Relaxed structures: K6O2Se

Films of K6O2Se with (11-20) faces were cut to different thicknesses. Each has the bulk's composition, and bare surfaces. Indices refer to the conventional cell of the ordered crystal (P-31m). The in-plane lattice was held at the bulk's, and all atoms relaxed.

K6O2Se (P-31m), relaxed in PBEsol:
{"group": "P-31m", "cell": {"a": 6.9, "c": 6.836}, "sites": [["K", "6k", 0, 0.3793, 0.2074], ["O", "2c", "1/3", "2/3", 0], ["Se", "1b", 0, 0, 0.5]]}

K6O2Se (P-31m), relaxed in r2SCAN:
{"group": "P-31m", "cell": {"a": 6.952, "c": 6.89}, "sites": [["K", "6k", 0, 0.381, 0.2074], ["O", "2c", "1/3", "2/3", 0], ["Se", "1b", 0, 0, 0.5]]}

K6O2Se (P-31m), relaxed in r2SCAN+D3(BJ)-ATM:
{"group": "P-31m", "cell": {"a": 6.912, "c": 6.812}, "sites": [["K", "6k", 0, 0.382, 0.2096], ["O", "2c", "1/3", "2/3", 0], ["Se", "1b", 0, 0, 0.5]]}

The (11-20) surface of K6O2Se (P-31m), 3.4 Å film, relaxed in HSE06:
9
Lattice="6.903 0 0 0 12.0791 0 0 0 15.6162" pbc="T T F"
K 6.097 0 6.461
K 1.556 3.633 6.933
K 1.556 8.446 6.933
O 0 1.938 7.808
Se 3.452 6.04 7.808
O 0 10.141 7.808
K 5.347 3.633 8.683
K 5.347 8.446 8.683
K 0.806 0 9.155

The (11-20) surface of K6O2Se (P-31m), 3.4 Å film, relaxed in PBEsol:
9
Lattice="6.8368 0 0 0 11.9512 0 0 0 15.6162" pbc="T T F"
K 6.001 0 6.481
K 1.54 3.597 6.912
K 1.54 8.354 6.912
O 0 1.919 7.808
Se 3.418 5.976 7.808
O 0 10.033 7.808
K 5.297 3.597 8.704
K 5.297 8.354 8.704
K 0.836 0 9.135

The (11-20) surface of K6O2Se (P-31m), 3.4 Å film, relaxed in r2SCAN:
9
Lattice="6.891 0 0 0 12.0409 0 0 0 15.6162" pbc="T T F"
K 6.031 0 6.485
K 1.54 3.631 6.891
K 1.54 8.41 6.891
O 0 1.936 7.808
Se 3.445 6.02 7.808
O 0 10.105 7.808
K 5.351 3.631 8.725
K 5.351 8.41 8.725
K 0.86 0 9.131

The (11-20) surface of K6O2Se (P-31m), 3.4 Å film, relaxed in r2SCAN+D3(BJ)-ATM:
9
Lattice="6.8151 0 0 0 11.9678 0 0 0 15.6162" pbc="T T F"
K 5.901 0 6.516
K 1.511 3.616 6.849
K 1.511 8.351 6.849
O 0 1.925 7.808
Se 3.408 5.984 7.808
O 0 10.042 7.808
K 5.304 3.616 8.767
K 5.304 8.351 8.767
K 0.914 0 9.1

The (11-20) surface of K6O2Se (P-31m), 6.9 Å film, relaxed in HSE06:
18
Lattice="6.903 0 0 0 12.0791 0 0 0 19.0658" pbc="T T F"
K 1.534 3.87 6.727
K 1.534 8.209 6.727
K 2.027 0 7.732
O 0.496 2.045 7.871
O 0.496 10.034 7.871
K 5.874 0 8.062
Se 3.169 6.04 8.445
K 5.422 3.474 8.886
K 5.422 8.605 8.886
K 1.481 2.566 10.18
K 1.481 9.514 10.18
Se 3.734 0 10.621
K 1.029 6.04 11.004
O 6.407 3.994 11.195
O 6.407 8.085 11.195
K 4.876 6.04 11.334
K 5.369 2.169 12.339
K 5.369 9.91 12.339

The (11-20) surface of K6O2Se (P-31m), 6.9 Å film, relaxed in PBEsol:
18
Lattice="6.8368 0 0 0 11.9512 0 0 0 19.0658" pbc="T T F"
K 1.509 3.85 6.746
K 1.509 8.101 6.746
K 2.029 0 7.737
O 0.502 2.028 7.894
O 0.502 9.924 7.894
K 5.823 0 8.051
Se 3.116 5.976 8.493
K 5.347 3.418 8.897
K 5.347 8.533 8.897
K 1.49 2.557 10.169
K 1.49 9.394 10.169
Se 3.72 0 10.573
K 1.014 5.976 11.015
O 6.335 3.948 11.171
O 6.335 8.003 11.171
K 4.808 5.976 11.329
K 5.328 2.126 12.319
K 5.328 9.825 12.319

The (11-20) surface of K6O2Se (P-31m), 6.9 Å film, relaxed in r2SCAN:
18
Lattice="6.891 0 0 0 12.0409 0 0 0 19.0658" pbc="T T F"
K 1.478 3.898 6.715
K 1.478 8.143 6.715
K 2.024 0 7.739
O 0.491 2.047 7.872
O 0.491 9.994 7.872
K 5.858 0 8.013
Se 3.136 6.02 8.485
K 5.375 3.409 8.919
K 5.375 8.632 8.919
K 1.516 2.611 10.147
K 1.516 9.43 10.147
Se 3.755 0 10.58
K 1.033 6.02 11.053
O 6.4 3.973 11.194
O 6.4 8.068 11.194
K 4.867 6.02 11.327
K 5.413 2.122 12.351
K 5.413 9.918 12.351

The (11-20) surface of K6O2Se (P-31m), 6.9 Å film, relaxed in r2SCAN+D3(BJ)-ATM:
18
Lattice="6.8151 0 0 0 11.9678 0 0 0 19.0658" pbc="T T F"
K 1.428 3.898 6.702
K 1.428 8.07 6.702
K 2.013 0 7.729
O 0.479 2.038 7.863
O 0.479 9.93 7.863
K 5.774 0 7.998
Se 3.106 5.984 8.483
K 5.294 3.374 8.938
K 5.294 8.594 8.938
K 1.521 2.61 10.128
K 1.521 9.358 10.128
Se 3.71 0 10.582
K 1.041 5.984 11.068
O 6.336 3.946 11.203
O 6.336 8.022 11.203
K 4.803 5.984 11.337
K 5.387 2.086 12.364
K 5.387 9.882 12.364

The (11-20) surface of K6O2Se (P-31m), 10.3 Å film, relaxed in HSE06:
27
Lattice="6.903 0 0 0 12.0791 0 0 0 22.5154" pbc="T T F"
K 1.866 3.747 6.673
K 1.866 8.332 6.673
K 2.193 0 7.739
O 0.695 2.024 7.915
O 0.695 10.056 7.915
Se 3.503 6.04 8.233
K 6.102 0 8.568
K 5.91 3.78 8.87
K 5.91 8.299 8.87
K 1.75 2.549 10.187
K 1.75 9.53 10.187
K 1.615 6.04 10.956
Se 3.452 0 11.258
O 0 4.051 11.258
O 0 8.029 11.258
K 5.288 6.04 11.559
K 5.153 2.549 12.328
K 5.153 9.53 12.328
K 0.993 3.78 13.645
K 0.993 8.299 13.645
K 0.801 0 13.948
Se 3.4 6.04 14.283
O 6.208 2.024 14.6
O 6.208 10.056 14.6
K 4.71 0 14.776
K 5.037 3.747 15.843
K 5.037 8.332 15.843

The (11-20) surface of K6O2Se (P-31m), 10.3 Å film, relaxed in PBEsol:
27
Lattice="6.8368 0 0 0 11.9512 0 0 0 22.5154" pbc="T T F"
K 1.874 3.714 6.708
K 1.874 8.237 6.708
K 2.223 0 7.793
O 0.727 2.008 7.968
O 0.727 9.943 7.968
Se 3.458 5.976 8.317
K 6.102 0 8.7
K 5.857 3.725 8.891
K 5.857 8.226 8.891
K 1.796 2.577 10.188
K 1.796 9.374 10.188
K 1.61 5.976 11.005
Se 3.418 0 11.258
O 0 4.001 11.258
O 0 7.95 11.258
K 5.227 5.976 11.51
K 5.041 2.577 12.327
K 5.041 9.374 12.327
K 0.979 3.725 13.624
K 0.979 8.226 13.624
K 0.734 0 13.815
Se 3.379 5.976 14.198
O 6.11 2.008 14.548
O 6.11 9.943 14.548
K 4.614 0 14.722
K 4.963 3.714 15.808
K 4.963 8.237 15.808

The (11-20) surface of K6O2Se (P-31m), 10.3 Å film, relaxed in r2SCAN:
27
Lattice="6.891 0 0 0 12.0409 0 0 0 22.5154" pbc="T T F"
K 1.888 3.744 6.661
K 1.888 8.297 6.661
K 2.263 0 7.808
O 0.752 2.028 7.945
O 0.752 10.013 7.945
Se 3.48 6.02 8.316
K 6.191 0 8.72
K 5.914 3.737 8.877
K 5.914 8.303 8.877
K 1.837 2.638 10.167
K 1.837 9.403 10.167
K 1.621 6.02 11.04
Se 3.445 0 11.258
O 0 4.028 11.258
O 0 8.013 11.258
K 5.27 6.02 11.475
K 5.054 2.638 12.349
K 5.054 9.403 12.349
K 0.977 3.737 13.638
K 0.977 8.303 13.638
K 0.7 0 13.795
Se 3.411 6.02 14.199
O 6.139 2.028 14.57
O 6.139 10.013 14.57
K 4.628 0 14.708
K 5.003 3.744 15.854
K 5.003 8.297 15.854

The (11-20) surface of K6O2Se (P-31m), 10.3 Å film, relaxed in r2SCAN+D3(BJ)-ATM:
27
Lattice="6.8151 0 0 0 11.9678 0 0 0 22.5154" pbc="T T F"
K 1.848 3.74 6.653
K 1.848 8.228 6.653
K 2.268 0 7.785
O 0.76 2.019 7.956
O 0.76 9.948 7.956
Se 3.43 5.984 8.348
K 6.18 0 8.868
K 5.825 3.68 8.894
K 5.825 8.288 8.894
K 1.873 2.672 10.14
K 1.873 9.296 10.14
K 1.605 5.984 11.069
Se 3.408 0 11.258
O 0 3.985 11.258
O 0 7.983 11.258
K 5.211 5.984 11.446
K 4.942 2.672 12.376
K 4.942 9.296 12.376
K 0.636 0 13.647
K 0.99 3.68 13.621
K 0.99 8.288 13.621
Se 3.385 5.984 14.168
O 6.055 2.019 14.56
O 6.055 9.948 14.56
K 4.547 0 14.73
K 4.967 3.74 15.862
K 4.967 8.228 15.862

The (11-20) surface of K6O2Se (P-31m), 13.8 Å film, relaxed in HSE06:
36
Lattice="6.903 0 0 0 12.0791 0 0 0 25.965" pbc="T T F"
K 1.725 3.86 6.686
K 1.725 8.219 6.686
K 2.205 0 7.674
O 0.684 2.047 7.874
O 0.684 10.032 7.874
K 6.05 0 8.026
Se 3.634 6.04 8.224
K 5.616 3.4 9.023
K 5.616 8.679 9.023
K 1.725 2.468 10.151
K 1.725 9.611 10.151
K 1.146 6.04 10.273
Se 3.888 0 10.599
O 6.815 4.033 11.272
O 6.815 8.046 11.272
K 5.177 6.04 11.646
K 5.721 2.029 12.419
K 5.721 10.05 12.419
K 1.182 4.011 13.546
K 1.182 8.068 13.546
K 1.726 0 14.319
O 0.088 2.006 14.693
O 0.088 10.073 14.693
Se 3.015 6.04 15.366
K 5.757 0 15.692
K 5.178 3.571 15.814
K 5.178 8.508 15.814
K 1.287 2.639 16.942
K 1.287 9.44 16.942
Se 3.269 0 17.741
K 0.853 6.04 17.939
O 6.219 3.992 18.091
O 6.219 8.087 18.091
K 4.698 6.04 18.291
K 5.178 2.179 19.279
K 5.178 9.9 19.279

The (11-20) surface of K6O2Se (P-31m), 13.8 Å film, relaxed in PBEsol:
36
Lattice="6.8368 0 0 0 11.9512 0 0 0 25.965" pbc="T T F"
K 1.73 3.838 6.774
K 1.73 8.114 6.774
K 2.214 0 7.723
O 0.694 2.03 7.942
O 0.694 9.921 7.942
K 6.01 0 8.001
Se 3.607 5.976 8.369
K 5.501 3.272 9.102
K 5.501 8.679 9.102
K 1.709 2.447 10.204
K 0.946 5.976 10.154
K 1.709 9.504 10.204
Se 3.902 0 10.549
O 6.697 3.981 11.294
O 6.697 7.97 11.294
K 5.045 5.976 11.672
K 5.654 1.976 12.458
K 5.654 9.976 12.458
K 1.182 4 13.507
K 1.182 7.951 13.507
K 1.792 0 14.293
O 0.14 1.995 14.671
O 0.14 9.956 14.671
Se 2.935 5.976 15.416
K 5.891 0 15.811
K 5.128 3.528 15.761
K 5.128 8.423 15.761
K 1.336 2.703 16.863
K 1.336 9.248 16.863
Se 3.23 0 17.596
O 6.143 3.946 18.023
K 0.827 5.976 17.964
O 6.143 8.006 18.023
K 4.623 5.976 18.242
K 5.107 2.138 19.191
K 5.107 9.813 19.191

The (11-20) surface of K6O2Se (P-31m), 13.8 Å film, relaxed in r2SCAN:
36
Lattice="6.891 0 0 0 12.0409 0 0 0 25.965" pbc="T T F"
K 1.721 3.877 6.721
K 1.721 8.164 6.721
K 2.217 0 7.687
O 0.685 2.051 7.897
O 0.685 9.99 7.897
K 6.046 0 7.953
Se 3.632 6.02 8.346
K 5.522 3.261 9.09
K 5.522 8.779 9.09
K 0.888 6.02 10.086
K 1.715 2.484 10.177
K 1.715 9.557 10.177
Se 3.928 0 10.523
O 6.734 4.008 11.278
O 6.734 8.033 11.278
K 5.068 6.02 11.649
K 5.715 1.976 12.463
K 5.715 10.064 12.463
K 1.176 4.044 13.502
K 1.176 7.997 13.502
K 1.823 0 14.316
O 0.157 2.013 14.687
O 0.157 10.028 14.687
Se 2.963 6.02 15.442
K 5.176 3.536 15.788
K 5.176 8.505 15.788
K 6.003 0 15.879
K 1.369 2.759 16.875
K 1.369 9.282 16.875
Se 3.258 0 17.619
K 0.845 6.02 18.012
O 6.206 3.969 18.068
O 6.206 8.072 18.068
K 4.674 6.02 18.278
K 5.17 2.143 19.244
K 5.17 9.898 19.244
